Relaxed crystal structures

Sr2Pd3O4Cl2 (I4/mmm), relaxed in r2SCAN:
{"group": "I4/mmm", "cell": {"a": 5.692, "c": 12.879}, "sites": [["Sr", "4e", 0, 0, 0.3589], ["Pd", "2a", 0, 0, 0], ["Pd", "4c", 0, 0.5, 0], ["O", "8h", 0.2563, 0.2563, 0], ["Cl", "4d", 0, 0.5, 0.25]]}

Sr2Fe3O4Cl2 (I4/mmm), relaxed in r2SCAN:
{"group": "I4/mmm", "cell": {"a": 5.647, "c": 11.637}, "sites": [["Sr", "4e", 0, 0, 0.3558], ["Fe", "2a", 0, 0, 0], ["Fe", "4c", 0, 0.5, 0], ["O", "8h", 0.2513, 0.2513, 0], ["Cl", "4d", 0, 0.5, 0.25]]}

Sr2Sc6O3 (I4/mmm), relaxed in r2SCAN:
{"group": "I4/mmm", "cell": {"a": 6.35, "c": 10.87}, "sites": [["Sr", "4e", 0, 0, 0.2496], ["O", "2a", 0, 0, 0], ["O", "4c", 0, 0.5, 0], ["Sc", "8h", 0.2435, 0.2435, 0], ["Sc", "4d", 0, 0.5, 0.25]]}

Y2Sc6O3 (I4/mmm), relaxed in r2SCAN:
{"group": "I4/mmm", "cell": {"a": 6.229, "c": 10.371}, "sites": [["Y", "4e", 0, 0, 0.2453], ["O", "2a", 0, 0, 0], ["O", "4c", 0, 0.5, 0], ["Sc", "8h", 0.2477, 0.2477, 0], ["Sc", "4d", 0, 0.5, 0.25]]}

Sc6Sn2B3 (I4/mmm), relaxed in r2SCAN:
{"group": "I4/mmm", "cell": {"a": 6.676, "c": 9.316}, "sites": [["Sn", "4e", 0, 0, 0.2515], ["B", "2a", 0, 0, 0], ["B", "4c", 0, 0.5, 0], ["Sc", "8h", 0.2528, 0.2528, 0], ["Sc", "4d", 0, 0.5, 0.25]]}

Zr8B3 (I4/mmm), relaxed in r2SCAN:
{"group": "I4/mmm", "cell": {"a": 6.815, "c": 9.389}, "sites": [["Zr", "4e", 0, 0, 0.251], ["B", "2a", 0, 0, 0], ["B", "4c", 0, 0.5, 0], ["Zr", "8h", 0.2462, 0.2462, 0], ["Zr", "4d", 0, 0.5, 0.25]]}

Zr8O3 (I4/mmm), relaxed in r2SCAN:
{"group": "I4/mmm", "cell": {"a": 6.37, "c": 9.339}, "sites": [["Zr", "4e", 0, 0, 0.2488], ["O", "2a", 0, 0, 0], ["O", "4c", 0, 0.5, 0], ["Zr", "8h", 0.2514, 0.2514, 0], ["Zr", "4d", 0, 0.5, 0.25]]}

Lu4Zr4O3 (I4/mmm), no spin, relaxed in r2SCAN:
{"group": "I4/mmm", "cell": {"a": 6.514, "c": 9.518}, "sites": [["Zr", "4e", 0, 0, 0.2419], ["O", "2a", 0, 0, 0], ["O", "4c", 0, 0.5, 0], ["Lu", "8h", 0.2511, 0.2511, 0], ["Zr", "4d", 0, 0.5, 0.25]]}

Ba2Cu3O4Br2 (I4/mmm), relaxed in r2SCAN:
{"group": "I4/mmm", "cell": {"a": 5.519, "c": 14.949}, "sites": [["Ba", "4e", 0, 0, 0.3701], ["Cu", "2a", 0, 0, 0], ["Cu", "4c", 0, 0.5, 0], ["O", "8h", 0.2469, 0.2469, 0], ["Br", "4d", 0, 0.5, 0.25]]}
